Relaxed structures: Fm-3m MgSe(100) on P63mc MgTe(10-10)

7 cells of MgSe(100) on 3 of MgTe(10-10), with [01-3] along [1-21-3]; the film is strained by +1.3% and −3.5% in the plane and +0.9% along its normal. The learned potential PET-MAD placed the film on the substrate, for up to three pairs of terminations. DFT then relaxed up to 6 Å on each side of the interface, with the rest of the substrate held and the rest of the film rigid, and the same atoms of each slab alone.

The interface (79 Mg, 49 Se and 30 Te atoms), relaxed in r2SCAN+rVV10:
158
Lattice="4.5544 7.4361 0 -9.1088 7.4361 0 0 0 50.4" pbc="T T F"
Te -4.556 4.424 6.858
Te -0.002 4.424 6.858
Te -4.556 11.861 6.858
Mg -4.553 6.939 7.718
Mg 0.001 6.939 7.718
Mg -4.553 14.375 7.718
Mg -2.278 3.749 8.281
Mg 2.276 3.749 8.281
Mg -2.278 11.185 8.281
Te -6.829 8.317 8.416
Te -2.275 8.317 8.416
Te 2.28 8.317 8.416
Te -2.277 4.636 10.985
Te 2.277 4.636 10.985
Te -2.277 12.072 10.985
Mg -6.833 7.42 11.077
Mg -2.279 7.42 11.077
Mg 2.276 7.42 11.077
Te 0 0.947 12.331
Mg -4.554 3.738 12.331
Mg 0 3.738 12.331
Te -4.554 8.383 12.331
Te 0 8.383 12.331
Mg -4.554 11.174 12.331
Mg 0 0.02 14.96
Te -4.554 4.665 14.96
Te 0 4.665 14.96
Mg -4.554 7.456 14.96
Mg 0 7.456 14.96
Te -4.554 12.101 14.96
Mg -2.277 3.738 16.275
Mg 2.277 3.738 16.275
Te -6.832 8.383 16.275
Te -2.277 8.383 16.275
Te 2.277 8.383 16.275
Mg -2.277 11.174 16.275
Te -2.277 4.665 18.904
Te 2.277 4.665 18.904
Mg -6.832 7.456 18.904
Mg -2.277 7.456 18.904
Mg 2.277 7.456 18.904
Te -2.277 12.101 18.904
Te 0 8.426 20.096
Te -4.561 8.452 20.148
Te -0.01 0.943 20.214
Mg -4.556 3.758 20.19
Mg 0.01 3.743 20.262
Mg -4.546 11.247 20.299
Mg -4.668 7.49 22.726
Mg 0.107 7.546 22.69
Te -4.585 4.715 22.822
Mg -0.082 0.104 22.867
Te 0.21 4.765 22.915
Te -4.331 12.131 23.006
Te -2.27 8.107 23.915
Te -6.884 8.428 24.033
Te 2.203 8.704 24.007
Mg -2.212 4.049 24.054
Mg -6.635 11.136 24.136
Mg -2.036 10.83 24.152
Se -2.511 4.818 26.618
Mg -1.887 7.579 26.702
Mg 1.445 9.52 26.837
Se -1.216 10.364 26.758
Se -6.412 11.381 26.787
Mg -7.061 8.513 26.872
Se 0.679 6.965 27.041
Se -3.204 13.327 26.964
Se -0.478 1.751 27.127
Mg -5.105 5.51 27.133
Mg 3.336 6.599 27.11
Se -4.456 8.104 27.102
Mg 0.068 4.373 27.184
Mg -3.851 10.728 27.223
Mg -0.552 1.711 29.742
Mg 0.713 7.058 29.696
Se -1.875 7.551 29.706
Mg -4.462 8.085 29.738
Se 1.372 9.718 29.68
Mg -1.209 10.192 29.709
Mg -3.166 13.437 29.663
Se 0.076 4.381 29.801
Mg -2.513 4.904 29.766
Se -5.102 5.403 29.764
Se 3.321 6.468 29.781
Se -7.047 8.643 29.76
Se -3.812 10.765 29.806
Mg -6.433 11.266 29.759
Se -0.565 1.719 32.496
Mg 0.085 4.375 32.496
Se -2.517 4.906 32.496
Mg -5.12 5.437 32.496
Mg 3.338 6.5 32.496
Se 0.736 7.031 32.496
Mg -1.866 7.562 32.496
Se -4.469 8.093 32.496
Mg -7.071 8.624 32.496
Mg 1.387 9.687 32.496
Se -1.216 10.218 32.496
Mg -3.818 10.749 32.496
Se -6.421 11.28 32.496
Se -3.168 13.405 32.496
Mg -0.565 1.719 35.245
Se 0.085 4.375 35.245
Mg -2.517 4.906 35.245
Se -5.12 5.437 35.245
Se 3.338 6.5 35.245
Mg 0.736 7.031 35.245
Se -1.866 7.562 35.245
Mg -4.469 8.093 35.245
Se -7.071 8.624 35.245
Se 1.387 9.687 35.245
Mg -1.216 10.218 35.245
Se -3.818 10.749 35.245
Mg -6.421 11.28 35.245
Mg -3.168 13.405 35.245
Se -0.565 1.719 37.994
Mg 0.085 4.375 37.994
Se -2.517 4.906 37.994
Mg -5.12 5.437 37.994
Mg 3.338 6.5 37.994
Se 0.736 7.031 37.994
Mg -1.866 7.562 37.994
Se -4.469 8.093 37.994
Mg -7.071 8.624 37.994
Mg 1.387 9.687 37.994
Se -1.216 10.218 37.994
Mg -3.818 10.749 37.994
Se -6.421 11.28 37.994
Se -3.168 13.405 37.994
Se 0.086 4.372 40.699
Se -5.119 5.434 40.699
Se 3.339 6.496 40.699
Se -1.866 7.559 40.699
Se -7.071 8.621 40.699
Se 1.387 9.683 40.699
Se -3.818 10.745 40.699
Mg -0.563 1.721 40.811
Mg -2.515 4.908 40.811
Mg 0.738 7.032 40.811
Mg -4.467 8.095 40.811
Mg -1.213 10.219 40.811
Mg -6.418 11.282 40.811
Mg -3.165 13.406 40.811
Mg 0.089 4.376 43.339
Mg -5.116 5.438 43.339
Mg 3.342 6.5 43.339
Mg -1.863 7.563 43.339
Mg -7.068 8.625 43.339
Mg 1.391 9.687 43.339
Mg -3.814 10.75 43.339
Se -0.561 1.716 43.562
Se -2.513 4.903 43.562
Se 0.74 7.027 43.562
Se -4.465 8.09 43.562
Se -1.212 10.214 43.562
Se -6.417 11.277 43.562
Se -3.164 13.401 43.562

The strained slab of Fm-3m MgSe(100) alone (49 Mg and 49 Se atoms), relaxed in r2SCAN+rVV10:
98
Lattice="4.5544 7.4361 0 -9.1088 7.4361 0 0 0 30.24" pbc="T T F"
Se -0.56 1.722 6.784
Se -2.512 4.908 6.784
Se 0.741 7.033 6.784
Se -4.464 8.096 6.784
Se -1.211 10.22 6.784
Se -6.416 11.283 6.784
Se -3.163 13.408 6.784
Mg 0.091 4.379 7.027
Mg -5.115 5.44 7.027
Mg 3.344 6.503 7.027
Mg -1.862 7.565 7.027
Mg -7.067 8.628 7.027
Mg 1.392 9.69 7.027
Mg -3.814 10.752 7.027
Mg -0.56 1.723 9.556
Mg -2.512 4.91 9.556
Mg 0.741 7.034 9.556
Mg -4.464 8.096 9.556
Mg -1.211 10.221 9.556
Mg -6.416 11.283 9.555
Mg -3.163 13.408 9.556
Se 0.09 4.378 9.654
Se -5.115 5.44 9.654
Se 3.343 6.503 9.654
Se -1.862 7.565 9.654
Se -7.067 8.627 9.654
Se 1.391 9.69 9.654
Se -3.814 10.752 9.654
Se -0.561 1.723 12.372
Mg 0.09 4.379 12.372
Se -2.513 4.91 12.372
Mg -5.115 5.441 12.372
Mg 3.343 6.504 12.372
Se 0.74 7.035 12.372
Mg -1.862 7.566 12.372
Se -4.465 8.097 12.372
Mg -7.067 8.628 12.372
Mg 1.391 9.691 12.372
Se -1.212 10.222 12.372
Mg -3.814 10.753 12.372
Se -6.417 11.284 12.372
Se -3.163 13.409 12.372
Mg -0.561 1.723 15.121
Se 0.09 4.379 15.121
Mg -2.513 4.91 15.121
Se -5.115 5.441 15.121
Se 3.343 6.504 15.121
Mg 0.74 7.035 15.121
Se -1.862 7.566 15.121
Mg -4.465 8.097 15.121
Se -7.067 8.628 15.121
Se 1.391 9.691 15.121
Mg -1.212 10.222 15.121
Se -3.814 10.753 15.121
Mg -6.417 11.284 15.121
Mg -3.163 13.409 15.121
Se -0.561 1.723 17.87
Mg 0.09 4.379 17.87
Se -2.513 4.91 17.87
Mg -5.115 5.441 17.87
Mg 3.343 6.504 17.87
Se 0.74 7.035 17.87
Mg -1.862 7.566 17.87
Se -4.465 8.097 17.87
Mg -7.067 8.628 17.87
Mg 1.391 9.691 17.87
Se -1.212 10.222 17.87
Mg -3.814 10.753 17.87
Se -6.417 11.284 17.87
Se -3.163 13.409 17.87
Se 0.09 4.376 20.574
Se -5.115 5.438 20.574
Se 3.343 6.5 20.574
Se -1.861 7.563 20.574
Se -7.066 8.625 20.574
Se 1.392 9.687 20.574
Se -3.813 10.749 20.574
Mg -0.558 1.725 20.687
Mg -2.51 4.912 20.687
Mg 0.743 7.036 20.687
Mg -4.462 8.099 20.687
Mg -1.209 10.223 20.687
Mg -6.414 11.286 20.687
Mg -3.161 13.41 20.687
Mg 0.094 4.38 23.215
Mg -5.111 5.442 23.215
Mg 3.347 6.505 23.215
Mg -1.858 7.567 23.215
Mg -7.063 8.629 23.215
Mg 1.395 9.691 23.215
Mg -3.81 10.754 23.215
Se -0.557 1.72 23.437
Se -2.509 4.907 23.437
Se 0.744 7.032 23.437
Se -4.461 8.094 23.437
Se -1.208 10.219 23.437
Se -6.413 11.281 23.437
Se -3.159 13.405 23.437
